Relaxed structures from a DFT study of Sb on Ge's site at the 30° Shockley partial in Ge (Fd-3m)

They can include metastable forms and reference structures, such as a clean host or a free molecule. Learned potentials proposed many of the starting structures, and made any amorphous part.

The defect in the dipole's cell (Ge575Sb, charge -1), relaxed in r2SCAN:
576
Lattice="21.4749 -19.7064 0.976 20.3655 19.7064 -0.8394 0 0 16.0607" pbc="T T T"
Ge 12.52 9.414 -0.331
Ge 28.77 10.257 -0.282
Ge 17.224 6.144 -0.158
Ge 26.491 6.969 -0.198
Ge 26.471 9.418 -0.201
Ge 14.858 10.231 -0.203
Ge 14.894 12.701 -0.179
Ge 21.94 2.863 -0.058
Ge 17.278 3.686 -0.092
Ge 24.241 3.69 -0.089
Ge 24.187 6.144 -0.14
Ge 19.546 6.96 -0.132
Ge 19.528 9.418 -0.142
Ge 21.847 10.236 -0.141
Ge 21.856 12.694 -0.109
Ge 17.23 13.52 -0.112
Ge 24.17 13.516 -0.14
Ge 24.21 15.973 -0.069
Ge 17.3 15.982 -0.023
Ge 19.636 16.812 -0.006
Ge 15.198 0.405 0.075
Ge 22.039 0.408 0.054
Ge 26.867 -2.856 0.24
Ge 12.934 -0.429 0.16
Ge 12.969 -2.899 0.289
Ge 29.293 -6.978 0.418
Sb 31.706 -3.582 0.388
Ge 10.747 -6.299 0.46
Ge 10.74 -3.893 0.46
Ge 8.41 -7.02 0.584
Ge 31.663 -6.251 0.55
Ge 6.144 -2.894 0.705
Ge 34.234 -2.788 0.95
Ge 6.202 -0.411 0.878
Ge 3.946 0.428 0.978
Ge 41.299 -0.422 1.115
Ge 39.015 0.423 1.177
Ge 4.229 2.885 1.195
Ge 6.596 3.684 1.274
Ge 34.305 -0.337 1.363
Ge 6.644 6.15 1.365
Ge 34.565 3.775 1.495
Ge 34.583 6.214 1.538
Ge 8.993 6.933 1.582
Ge 32.261 3.003 1.71
Ge 29.956 7.015 1.667
Ge 29.942 9.453 1.693
Ge 11.352 10.241 1.659
Ge 9.599 -0.651 1.796
Ge 11.435 2.808 1.756
Ge 13.754 3.667 1.84
Ge 27.706 3.71 1.845
Ge 13.712 6.131 1.754
Ge 27.664 6.162 1.796
Ge 16.04 6.957 1.835
Ge 16.034 9.421 1.818
Ge 25.313 10.232 1.818
Ge 25.315 12.681 1.846
Ge 18.457 2.864 1.939
Ge 25.415 2.871 1.916
Ge 20.769 3.683 1.94
Ge 20.712 6.139 1.884
Ge 23.024 6.959 1.87
Ge 23.003 9.413 1.861
Ge 18.361 10.238 1.864
Ge 18.382 12.699 1.898
Ge 20.707 13.521 1.911
Ge 23.247 -0.415 2.048
Ge 30.087 -0.362 1.988
Ge 25.546 0.415 2.003
Ge 20.764 15.979 1.993
Ge 23.083 16.81 1.965
Ge 16.285 -0.419 2.135
Ge 11.748 0.384 2.142
Ge 18.584 0.41 2.088
Ge 18.764 -16.811 2.191
Ge 21.086 -15.984 2.168
Ge 21.136 -13.526 2.244
Ge 21.061 -3.689 2.199
Ge 16.418 -2.875 2.223
Ge 23.37 -2.869 2.199
Ge 16.525 -12.682 2.305
Ge 23.461 -12.709 2.26
Ge 16.524 -10.234 2.33
Ge 23.476 -10.248 2.288
Ge 18.835 -9.417 2.288
Ge 25.805 -9.437 2.337
Ge 18.811 -6.963 2.276
Ge 25.791 -6.972 2.314
Ge 14.171 -6.163 2.347
Ge 21.123 -6.145 2.262
Ge 14.126 -3.71 2.293
Ge 28.056 -3.686 2.292
Ge 28.12 -6.152 2.404
Ge 9.582 -3.008 2.435
Ge 32.249 0.645 2.355
Ge 30.491 -10.289 2.512
Ge 11.894 -9.456 2.455
Ge 11.881 -7.018 2.48
Ge 30.347 -2.774 2.482
Ge 32.865 -6.985 2.616
Ge 7.256 -6.215 2.612
Ge 7.279 -3.777 2.658
Ge 35.212 -6.175 2.8
Ge 7.574 0.375 2.801
Ge 35.308 -3.712 2.95
Ge 37.656 -2.89 2.987
Ge 2.833 -0.425 2.98
Ge 0.549 0.42 3.043
Ge 37.908 -0.428 3.184
Ge 35.659 0.427 3.294
Ge 7.798 2.824 3.262
Ge 35.704 2.906 3.454
Ge 10.175 6.074 3.626
Ge 33.428 7.018 3.566
Ge 10.168 3.58 3.692
Ge 31.099 3.889 3.684
Ge 31.091 6.296 3.686
Ge 12.512 6.926 3.738
Ge 12.524 9.407 3.694
Ge 28.787 10.24 3.732
Ge 28.865 2.905 3.85
Ge 26.502 6.974 3.814
Ge 26.477 9.424 3.813
Ge 14.858 10.235 3.817
Ge 14.949 2.853 3.89
Ge 17.27 3.679 3.927
Ge 24.25 3.687 3.924
Ge 17.218 6.139 3.859
Ge 24.198 6.143 3.872
Ge 19.539 6.958 3.884
Ge 19.527 9.417 3.873
Ge 21.846 10.238 3.873
Ge 14.885 12.706 3.851
Ge 21.863 12.696 3.905
Ge 17.224 13.519 3.913
Ge 24.18 13.519 3.872
Ge 24.231 15.977 3.942
Ge 28.9 0.437 3.978
Ge 21.948 2.865 3.955
Ge 17.3 15.98 4.016
Ge 19.629 16.812 4.024
Ge 19.792 -0.412 4.083
Ge 26.638 -0.41 4.06
Ge 15.072 0.401 4.124
Ge 22.089 0.41 4.056
Ge 22.217 -16.816 4.168
Ge 17.64 -15.97 4.225
Ge 24.556 -15.989 4.189
Ge 17.59 -3.694 4.229
Ge 24.549 -3.694 4.229
Ge 19.89 -2.868 4.196
Ge 12.765 -0.457 4.238
Ge 17.672 -13.515 4.293
Ge 24.616 -13.528 4.27
Ge 19.986 -12.698 4.263
Ge 26.955 -12.718 4.338
Ge 19.992 -10.241 4.292
Ge 15.365 -9.419 4.348
Ge 22.311 -9.425 4.293
Ge 15.344 -6.97 4.341
Ge 22.289 -6.967 4.278
Ge 24.61 -6.153 4.306
Ge 17.649 -6.147 4.285
Ge 12.969 -2.902 4.311
Ge 26.861 -2.86 4.268
Ge 13.066 -10.259 4.43
Ge 26.982 -10.249 4.359
Ge 29.333 -6.955 4.437
Ge 29.322 -9.438 4.489
Ge 10.699 -6.17 4.485
Ge 10.682 -3.708 4.492
Ge 31.715 -3.608 4.481
Ge 8.407 -7.02 4.601
Ge 31.671 -6.1 4.555
Ge 6.188 -2.923 4.711
Ge 6.4 -0.458 4.824
Ge 34.098 -2.848 4.917
Ge 4.098 0.409 4.943
Ge 32.315 0.639 4.921
Ge 41.236 -0.422 5.179
Ge 4.253 2.878 5.199
Ge 34.46 -0.41 5.262
Ge 38.951 0.421 5.255
Ge 6.612 3.677 5.269
Ge 6.655 6.147 5.369
Ge 34.584 3.787 5.48
Ge 34.589 6.222 5.549
Ge 32.291 2.993 5.591
Ge 9.001 6.936 5.591
Ge 29.951 7.021 5.733
Ge 29.942 9.457 5.735
Ge 11.347 10.266 5.666
Ge 11.404 2.79 5.786
Ge 13.703 6.117 5.776
Ge 27.657 6.167 5.818
Ge 16.033 9.414 5.833
Ge 25.311 10.23 5.832
Ge 30.259 -0.365 5.897
Ge 25.41 2.872 5.94
Ge 13.737 3.647 5.862
Ge 27.699 3.716 5.855
Ge 20.714 6.14 5.895
Ge 16.033 6.948 5.852
Ge 23.026 6.958 5.88
Ge 23.002 9.411 5.874
Ge 18.362 10.232 5.88
Ge 18.386 12.693 5.912
Ge 25.309 12.677 5.866
Ge 20.711 13.518 5.923
Ge 18.462 2.864 5.95
Ge 20.771 3.684 5.951
Ge 20.777 15.977 6.005
Ge 23.097 16.811 5.974
Ge 16.322 -0.422 6.098
Ge 23.221 -0.415 6.097
Ge 18.61 0.411 6.069
Ge 25.511 0.416 6.066
Ge 18.755 -16.812 6.218
Ge 21.079 -15.982 6.192
Ge 21.057 -3.69 6.216
Ge 16.421 -2.876 6.228
Ge 23.365 -2.87 6.217
Ge 21.132 -13.523 6.264
Ge 16.53 -12.678 6.315
Ge 23.458 -12.702 6.278
Ge 16.525 -10.23 6.345
Ge 23.478 -10.241 6.305
Ge 18.835 -9.416 6.306
Ge 18.808 -6.962 6.296
Ge 25.803 -6.96 6.328
Ge 21.12 -6.145 6.28
Ge 14.131 -3.714 6.313
Ge 28.101 -3.66 6.304
Ge 11.576 0.358 6.265
Ge 11.895 -9.46 6.442
Ge 25.809 -9.427 6.354
Ge 11.885 -7.024 6.442
Ge 14.177 -6.166 6.355
Ge 28.135 -6.132 6.409
Ge 30.434 -2.797 6.387
Ge 30.495 -10.284 6.524
Ge 32.843 -6.954 6.605
Ge 7.248 -6.221 6.633
Ge 9.549 -2.996 6.584
Ge 7.257 -3.785 6.706
Ge 35.187 -6.157 6.823
Ge 35.241 -3.687 6.94
Ge 2.902 -0.421 6.938
Ge 7.389 0.413 6.926
Ge 37.599 -2.883 6.999
Ge 0.617 0.421 7.014
Ge 37.748 -0.412 7.245
Ge 9.528 -0.645 7.26
Ge 7.763 2.847 7.295
Ge 35.447 0.457 7.365
Ge 35.655 2.922 7.474
Ge 10.166 6.081 7.643
Ge 33.429 7.02 7.58
Ge 10.152 3.588 7.712
Ge 31.153 3.707 7.681
Ge 31.138 6.169 7.691
Ge 12.517 9.419 7.7
Ge 28.77 10.258 7.748
Ge 12.504 6.935 7.75
Ge 26.488 6.974 7.83
Ge 26.47 9.421 7.828
Ge 14.855 10.236 7.827
Ge 29.067 0.457 7.922
Ge 14.967 2.85 7.901
Ge 28.864 2.904 7.854
Ge 17.279 3.686 7.939
Ge 24.239 3.691 7.939
Ge 17.226 6.144 7.873
Ge 24.186 6.144 7.889
Ge 19.546 6.959 7.899
Ge 19.53 9.417 7.889
Ge 21.848 10.236 7.889
Ge 14.885 12.707 7.854
Ge 21.857 12.693 7.922
Ge 17.224 13.521 7.918
Ge 24.171 13.516 7.89
Ge 26.761 -0.406 8.041
Ge 21.938 2.864 7.971
Ge 17.29 15.982 8.009
Ge 24.215 15.972 7.962
Ge 19.629 16.812 8.025
Ge 19.74 -0.415 8.11
Ge 15.199 0.403 8.105
Ge 22.037 0.409 8.081
Ge 22.234 -16.814 8.176
Ge 17.614 -15.978 8.245
Ge 24.571 -15.989 8.193
Ge 17.578 -3.693 8.244
Ge 24.558 -3.686 8.238
Ge 19.877 -2.869 8.21
Ge 12.934 -0.43 8.19
Ge 17.659 -13.52 8.311
Ge 24.624 -13.528 8.278
Ge 19.977 -12.701 8.28
Ge 26.964 -12.724 8.347
Ge 19.991 -10.243 8.307
Ge 22.311 -9.424 8.309
Ge 22.294 -6.965 8.292
Ge 17.636 -6.147 8.302
Ge 24.616 -6.146 8.317
Ge 12.969 -2.899 8.319
Ge 26.879 -2.86 8.27
Ge 26.985 -10.251 8.372
Ge 13.048 -10.241 8.446
Ge 15.358 -9.425 8.365
Ge 15.331 -6.976 8.36
Ge 29.33 -6.948 8.448
Ge 29.322 -9.433 8.501
Ge 10.747 -6.298 8.49
Ge 10.741 -3.893 8.49
Ge 31.671 -3.587 8.481
Ge 8.411 -7.019 8.614
Ge 31.664 -6.085 8.566
Ge 6.148 -2.894 8.737
Ge 34.042 -2.834 8.941
Ge 6.203 -0.41 8.909
Ge 3.948 0.429 9.009
Ge 41.296 -0.422 9.146
Ge 39.011 0.421 9.209
Ge 4.231 2.887 9.226
Ge 6.599 3.686 9.304
Ge 34.27 -0.382 9.384
Ge 6.646 6.153 9.395
Ge 34.56 3.776 9.524
Ge 34.582 6.214 9.568
Ge 8.995 6.938 9.61
Ge 32.255 3.008 9.738
Ge 29.955 7.018 9.696
Ge 29.942 9.455 9.723
Ge 11.346 10.268 9.678
Ge 9.599 -0.652 9.827
Ge 11.436 2.808 9.785
Ge 13.713 6.13 9.781
Ge 27.661 6.17 9.821
Ge 16.033 9.423 9.846
Ge 25.314 10.232 9.848
Ge 25.412 2.874 9.944
Ge 13.755 3.666 9.868
Ge 27.7 3.721 9.865
Ge 20.713 6.138 9.914
Ge 16.04 6.958 9.864
Ge 23.024 6.958 9.9
Ge 23.004 9.412 9.892
Ge 18.361 10.238 9.893
Ge 18.379 12.699 9.926
Ge 25.316 12.68 9.876
Ge 20.705 13.52 9.94
Ge 30.087 -0.379 10.016
Ge 25.54 0.418 10.025
Ge 18.458 2.863 9.969
Ge 20.768 3.683 9.97
Ge 20.765 15.978 10.019
Ge 23.084 16.81 9.993
Ge 23.242 -0.413 10.075
Ge 18.584 0.409 10.118
Ge 18.763 -16.813 10.222
Ge 21.085 -15.984 10.199
Ge 21.053 -3.69 10.223
Ge 23.358 -2.868 10.218
Ge 16.285 -0.42 10.165
Ge 11.749 0.383 10.171
Ge 21.135 -13.526 10.275
Ge 16.523 -12.682 10.335
Ge 23.461 -12.708 10.29
Ge 23.477 -10.247 10.318
Ge 18.833 -9.418 10.318
Ge 18.809 -6.964 10.305
Ge 25.793 -6.969 10.342
Ge 21.121 -6.145 10.29
Ge 14.126 -3.71 10.323
Ge 28.073 -3.677 10.321
Ge 16.418 -2.875 10.253
Ge 16.522 -10.234 10.36
Ge 25.805 -9.433 10.366
Ge 14.171 -6.162 10.378
Ge 28.121 -6.143 10.423
Ge 30.387 -2.806 10.4
Ge 32.24 0.651 10.37
Ge 30.492 -10.282 10.537
Ge 11.894 -9.454 10.485
Ge 11.88 -7.016 10.51
Ge 9.584 -3.008 10.466
Ge 32.844 -6.951 10.609
Ge 7.257 -6.215 10.643
Ge 7.281 -3.777 10.689
Ge 35.192 -6.16 10.826
Ge 7.576 0.376 10.832
Ge 35.242 -3.692 10.932
Ge 37.612 -2.892 11.002
Ge 2.833 -0.425 11.009
Ge 0.549 0.419 11.072
Ge 37.895 -0.432 11.21
Ge 35.638 0.408 11.308
Ge 7.799 2.825 11.293
Ge 35.695 2.892 11.478
Ge 33.427 7.02 11.595
Ge 10.17 3.581 11.72
Ge 31.095 3.895 11.711
Ge 10.174 6.076 11.653
Ge 31.09 6.3 11.715
Ge 12.52 9.411 11.709
Ge 12.511 6.929 11.761
Ge 26.502 6.975 11.844
Ge 26.477 9.424 11.844
Ge 14.854 10.24 11.843
Ge 28.788 10.24 11.763
Ge 14.95 2.853 11.92
Ge 28.856 2.921 11.867
Ge 17.218 6.139 11.888
Ge 24.198 6.144 11.903
Ge 19.54 6.957 11.914
Ge 19.527 9.417 11.902
Ge 21.846 10.237 11.903
Ge 14.878 12.714 11.87
Ge 21.863 12.696 11.934
Ge 17.219 13.521 11.939
Ge 24.181 13.518 11.902
Ge 28.877 0.46 11.973
Ge 21.948 2.865 11.985
Ge 17.271 3.679 11.957
Ge 24.249 3.689 11.953
Ge 17.288 15.983 12.024
Ge 24.23 15.976 11.97
Ge 19.621 16.811 12.042
Ge 19.791 -0.413 12.113
Ge 26.624 -0.404 12.085
Ge 22.087 0.411 12.085
Ge 22.217 -16.816 12.197
Ge 24.556 -15.989 12.219
Ge 24.526 -3.695 12.246
Ge 19.89 -2.868 12.225
Ge 15.072 0.401 12.155
Ge 17.632 -15.976 12.254
Ge 17.668 -13.52 12.322
Ge 24.615 -13.528 12.3
Ge 19.983 -12.701 12.292
Ge 19.989 -10.243 12.321
Ge 22.307 -9.428 12.322
Ge 22.286 -6.97 12.307
Ge 24.606 -6.153 12.332
Ge 17.648 -6.147 12.315
Ge 17.59 -3.694 12.259
Ge 12.971 -2.902 12.343
Ge 26.829 -2.856 12.267
Ge 12.765 -0.456 12.269
Ge 26.955 -12.719 12.368
Ge 26.98 -10.249 12.387
Ge 15.365 -9.418 12.379
Ge 15.344 -6.969 12.372
Ge 31.693 -3.599 12.447
Ge 13.066 -10.257 12.46
Ge 29.32 -9.438 12.516
Ge 29.33 -6.955 12.454
Ge 10.699 -6.169 12.516
Ge 10.684 -3.708 12.524
Ge 8.407 -7.02 12.632
Ge 31.664 -6.093 12.573
Ge 6.188 -2.924 12.741
Ge 34.074 -2.847 12.945
Ge 6.4 -0.458 12.854
Ge 32.31 0.65 12.933
Ge 4.098 0.408 12.972
Ge 41.232 -0.424 13.205
Ge 4.251 2.876 13.229
Ge 34.446 -0.412 13.291
Ge 38.947 0.42 13.277
Ge 6.611 3.676 13.299
Ge 6.653 6.145 13.399
Ge 34.582 3.787 13.504
Ge 32.287 2.998 13.619
Ge 34.589 6.222 13.576
Ge 8.999 6.934 13.621
Ge 11.35 10.25 13.689
Ge 11.403 2.792 13.816
Ge 13.701 6.12 13.803
Ge 27.658 6.168 13.848
Ge 29.952 7.021 13.765
Ge 29.942 9.457 13.767
Ge 30.227 -0.305 13.891
Ge 13.736 3.649 13.89
Ge 27.698 3.717 13.883
Ge 20.714 6.139 13.926
Ge 16.033 6.949 13.88
Ge 23.026 6.958 13.911
Ge 16.031 9.415 13.859
Ge 23.002 9.411 13.905
Ge 18.36 10.233 13.908
Ge 25.312 10.228 13.864
Ge 18.385 12.694 13.937
Ge 25.309 12.676 13.897
Ge 18.463 2.864 13.981
Ge 25.409 2.875 13.97
Ge 20.772 3.684 13.982
Ge 20.711 13.519 13.951
Ge 20.771 15.978 14.028
Ge 23.093 16.81 14
Ge 16.323 -0.421 14.13
Ge 23.217 -0.415 14.127
Ge 18.612 0.41 14.1
Ge 25.505 0.42 14.095
Ge 18.752 -16.813 14.244
Ge 21.076 -15.983 14.221
Ge 21.056 -3.69 14.246
Ge 23.362 -2.869 14.244
Ge 30.299 -2.738 14.243
Ge 21.129 -13.525 14.293
Ge 16.529 -12.678 14.344
Ge 23.455 -12.705 14.308
Ge 23.474 -10.245 14.333
Ge 18.835 -9.416 14.336
Ge 18.808 -6.963 14.326
Ge 21.12 -6.146 14.31
Ge 14.133 -3.713 14.345
Ge 28.024 -3.675 14.307
Ge 16.424 -2.876 14.26
Ge 11.575 0.359 14.295
Ge 16.525 -10.23 14.375
Ge 25.803 -9.433 14.383
Ge 25.794 -6.967 14.356
Ge 14.178 -6.165 14.386
Ge 28.127 -6.144 14.425
Ge 11.895 -9.459 14.473
Ge 11.886 -7.024 14.473
Ge 30.492 -10.287 14.55
Ge 32.854 -6.974 14.605
Ge 9.549 -2.996 14.615
Ge 7.248 -6.221 14.664
Ge 7.256 -3.785 14.737
Ge 35.193 -6.159 14.855
Ge 35.273 -3.686 14.942
Ge 37.621 -2.879 15.021
Ge 2.9 -0.423 14.966
Ge 0.615 0.418 15.041
Ge 7.388 0.413 14.957
Ge 9.527 -0.645 15.29
Ge 37.752 -0.409 15.272
Ge 7.761 2.846 15.326
Ge 35.454 0.469 15.381
Ge 35.657 2.931 15.499
Ge 33.431 7.018 15.61
Ge 10.149 3.588 15.744
Ge 31.156 3.704 15.713
Ge 10.165 6.08 15.674
Ge 31.139 6.168 15.723
Ge 12.504 6.932 15.781
Ge 29.059 0.462 15.949
Ge 14.965 2.853 15.931
Ge 28.864 2.908 15.884
Ge 19.742 -0.415 16.142
Ge 26.755 -0.403 16.07
Ge 22.231 -16.818 16.204
Ge 24.567 -15.994 16.223
Ge 19.883 -2.87 16.244
Ge 17.616 -15.976 16.273
Ge 17.66 -13.518 16.34
Ge 24.619 -13.534 16.307
Ge 19.978 -12.701 16.31
Ge 19.991 -10.243 16.338
Ge 22.311 -9.425 16.339
Ge 22.294 -6.966 16.322
Ge 17.638 -6.147 16.333
Ge 24.616 -6.148 16.348
Ge 17.582 -3.692 16.277
Ge 24.55 -3.688 16.27
Ge 26.958 -12.733 16.377
Ge 26.974 -10.265 16.4
Ge 15.36 -9.425 16.395
Ge 15.332 -6.975 16.39
Ge 13.049 -10.242 16.477
Ge 29.312 -9.459 16.532
